Relaxed surfaces of ScZrN2 (P4/mmm)

Miller indices refer to the conventional cell with roughly a = 3.2 Å, c = 4.5 Å. A slab's termination, or an adsorbate's site, needn't be the most stable one. Unless it was free, the lattice is the bulk crystal's, which may come from another functional.

A (100) slab (20 N, 10 Sc and 10 Zr atoms), relaxed in r2SCAN:
40
Lattice="4.5316 0 0 0 6.4252 0 0 0 31.063" pbc="T T F"
N 0 1.606 7.628
Zr 2.266 1.606 7.736
N 2.266 0.067 9.09
N 2.266 3.146 9.09
Sc 0 0.095 9.186
Sc 0 3.118 9.186
N 0 4.819 10.649
Zr 2.266 4.819 10.621
N 0 1.606 10.732
Zr 2.266 1.606 10.815
Sc 0 3.224 12.323
N 2.266 3.231 12.326
Sc 0 6.414 12.323
N 2.266 6.407 12.326
N 0 1.606 13.93
Zr 2.266 1.606 13.932
N 0 4.819 13.92
Zr 2.266 4.819 13.894
Sc 0 0 15.531
N 2.266 0 15.531
Sc 0 3.213 15.531
N 2.266 3.213 15.531
N 0 1.606 17.143
N 0 4.819 17.133
Zr 2.266 4.819 17.131
Zr 2.266 1.606 17.169
Sc 0 0.011 18.74
N 2.266 0.018 18.737
Sc 0 3.201 18.74
N 2.266 3.194 18.737
Zr 2.266 4.819 20.248
N 0 4.819 20.331
N 0 1.606 20.414
Zr 2.266 1.606 20.442
Sc 0 3.307 21.877
Sc 0 6.331 21.877
N 2.266 3.279 21.973
N 2.266 6.359 21.973
Zr 2.266 4.819 23.327
N 0 4.819 23.435
